Relaxed point defects in HfTa2N2 (R-3m)

Each is one defect in a periodic cell, named by the atoms that it adds and removes. Nearby atoms may have rearranged, and its site needn't be the most stable one. Unless it was free, the lattice is the bulk crystal's, which may come from another functional.

Cu in place of one Hf atom (CuHf11N24Ta24), relaxed in r2SCAN:
60
Lattice="4.6458 -8.0468 0 1.5486 6.2586 7.6142 -9.2917 -5.3645 0" pbc="T T T"
Hf -4.649 -8.049 0.002
Hf -4.642 -2.68 0.002
Cu 0.001 -0.004 0.33
N -3.098 -8.951 1.312
N -6.193 -8.94 1.319
N 0.021 -8.933 1.322
N -4.656 -6.254 1.312
N -1.538 -6.252 1.313
N 1.562 -6.263 1.326
N -6.201 -3.58 1.32
N -3.079 -3.562 1.322
N 0.003 -3.563 1.326
N -4.651 -11.576 1.357
N -7.705 -6.287 1.357
N -1.581 -0.913 1.364
Ta -4.629 -9.773 2.631
Ta -6.133 -7.169 2.631
Ta 0.007 -7.153 2.588
Ta -3.07 -7.137 2.59
Ta -7.746 -4.472 2.577
Ta -4.652 -4.475 2.588
Ta -1.545 -4.464 2.588
Ta 1.556 -4.466 2.575
Ta -6.201 -1.791 2.588
Ta -3.152 -1.82 2.627
Ta 0.005 -1.775 2.597
Ta -1.535 0.892 2.597
Ta -1.568 -8.032 5.025
Ta -3.094 -5.388 5.025
Ta 3.111 -5.356 5.018
Ta 0.055 -5.333 4.984
Ta -4.642 -2.68 5.028
Ta -1.545 -2.682 5.021
Ta 1.563 -2.675 5.018
Ta 4.672 -2.667 5.044
Ta -3.095 0.003 5.021
Ta -0.016 -0.009 5.024
Ta 3.049 0.019 4.981
Ta 1.541 2.631 4.981
N -1.535 -6.251 6.238
N 4.644 -0.876 6.246
N 1.563 4.46 6.246
N -3.094 -3.582 6.279
N -0.003 -3.585 6.282
N 3.11 -3.569 6.284
N -4.649 -0.888 6.279
N -1.553 -0.896 6.296
N 1.564 -0.892 6.294
N -3.106 1.79 6.282
N 0.01 1.8 6.294
N 3.101 1.79 6.283
Hf -4.621 -4.509 7.6
Hf -1.572 -4.524 7.595
Hf 0.01 -1.798 7.611
Hf 3.163 -1.782 7.601
Hf -6.216 -1.747 7.6
Hf -4.704 0.9 7.595
Hf -1.552 0.908 7.611
Hf 1.56 0.901 7.613
Hf 0.038 3.63 7.601

Cu in place of one Ta atom (CuHf12N24Ta23), relaxed in r2SCAN:
60
Lattice="4.6458 -8.0468 0 1.5486 6.2586 7.6142 -9.2917 -5.3645 0" pbc="T T T"
Hf -4.697 -8.076 0.029
Hf 1.593 -8.063 0.046
Hf 3.09 -5.367 0.005
Hf 1.543 -2.687 0.005
Hf -1.541 -2.635 0.046
N -4.642 -11.624 1.338
N -3.102 -8.941 1.33
N -0.002 -8.937 1.322
N -7.742 -6.255 1.338
N -4.648 -6.263 1.33
N -1.555 -6.262 1.328
N 1.536 -6.259 1.324
N -6.187 -3.572 1.317
N -3.095 -3.58 1.322
N -0.007 -3.587 1.324
N -6.227 -8.96 1.371
N -1.508 -0.871 1.395
Ta -4.66 -9.837 2.616
Ta -6.203 -7.164 2.616
Ta -3.109 -7.16 2.605
Ta -0.029 -7.161 2.601
Ta -4.622 -4.471 2.598
Ta -1.57 -4.492 2.601
Ta 1.525 -4.484 2.602
Ta -7.695 -4.443 2.609
Ta -6.183 -1.767 2.598
Ta -3.086 -1.782 2.61
Ta -0.002 -1.834 2.613
Ta -1.589 0.915 2.613
Cu 0.005 0.003 4.553
Ta -1.546 -8.049 5.027
Ta -3.098 -5.361 5.027
Ta 0.012 -5.358 5.024
Ta -4.652 -2.686 5.028
Ta 4.649 -2.681 5.028
Ta -1.525 -2.624 5.027
Ta 1.539 -2.62 5.033
Ta -3.034 -0.009 5.027
Ta 3.044 -0.014 5.029
Ta -1.499 2.643 5.033
Ta 1.51 2.643 5.029
N -1.535 -6.251 6.276
N -3.091 -3.574 6.277
N 0.007 -3.574 6.279
N 3.091 -3.58 6.278
N -4.64 -0.89 6.277
N 4.635 -0.884 6.282
N -3.092 1.794 6.279
N 3.087 1.782 6.282
N 1.552 4.456 6.282
N -1.604 -0.926 6.352
N 1.599 -0.924 6.353
N 0 1.847 6.353
Hf -3.089 -7.148 7.609
Hf -1.547 -4.464 7.609
Hf 1.555 -4.467 7.613
Hf -0.001 -1.768 7.572
Hf -4.639 0.892 7.609
Hf -1.532 0.883 7.572
Hf 1.531 0.884 7.574

Cu in place of one N atom (CuHf12N23Ta24), relaxed in r2SCAN:
60
Lattice="4.6458 -8.0468 0 1.5486 6.2586 7.6142 -9.2917 -5.3645 0" pbc="T T T"
Hf -3.107 -10.73 0
Hf -4.619 -8.032 0.024
Hf 1.53 -8.031 0.01
Hf -6.2 -5.373 0
Hf -4.645 -2.682 0.017
Hf -1.544 -2.706 0.01
N -4.64 -11.626 1.31
N -3.115 -8.969 1.345
N 0.017 -8.962 1.341
N -6.206 -8.948 1.317
N -7.743 -6.252 1.31
N -4.679 -6.26 1.345
N 1.58 -6.264 1.336
N -6.199 -3.579 1.33
N -3.107 -3.551 1.341
N 0.011 -3.546 1.336
N -1.536 -0.887 1.309
Cu -1.551 -6.26 1.471
Ta -4.695 -9.876 2.599
Ta -6.255 -7.175 2.599
Ta -7.733 -4.465 2.59
Ta -4.635 -4.485 2.589
Ta 1.519 -4.488 2.592
Ta -6.202 -1.772 2.589
Ta -3.063 -1.768 2.602
Ta 0.03 -1.733 2.606
Ta -1.486 0.892 2.606
Ta -3.289 -7.263 2.7
Ta 0.183 -7.25 2.686
Ta -1.542 -4.263 2.686
Ta -1.553 -8.047 5.02
Ta -3.099 -5.368 5.02
Ta -0.026 -5.379 5.007
Ta 3.095 -5.363 5
Ta -4.637 -2.677 4.989
Ta -1.552 -2.67 5.033
Ta 1.549 -2.686 5
Ta 4.633 -2.689 5.049
Ta -3.088 -0.009 5.033
Ta 0.009 0.005 5.028
Ta 3.115 -0.002 4.997
Ta 1.556 2.698 4.997
N 1.567 -0.907 6.247
N -0.002 1.811 6.247
N 3.131 1.808 6.239
N -1.546 -6.257 6.291
N -3.108 -3.562 6.281
N 0.007 -3.609 6.254
N 3.081 -3.586 6.292
N -4.639 -0.911 6.281
N -1.544 -0.891 6.261
N 4.637 -0.893 6.284
N -3.122 1.811 6.254
N 1.545 4.462 6.284
Hf 1.603 0.925 7.529
Hf -3.1 -7.154 7.591
Hf -4.643 -4.473 7.61
Hf 0.001 -1.853 7.551
Hf -6.196 -1.784 7.61
Hf -1.604 0.927 7.551
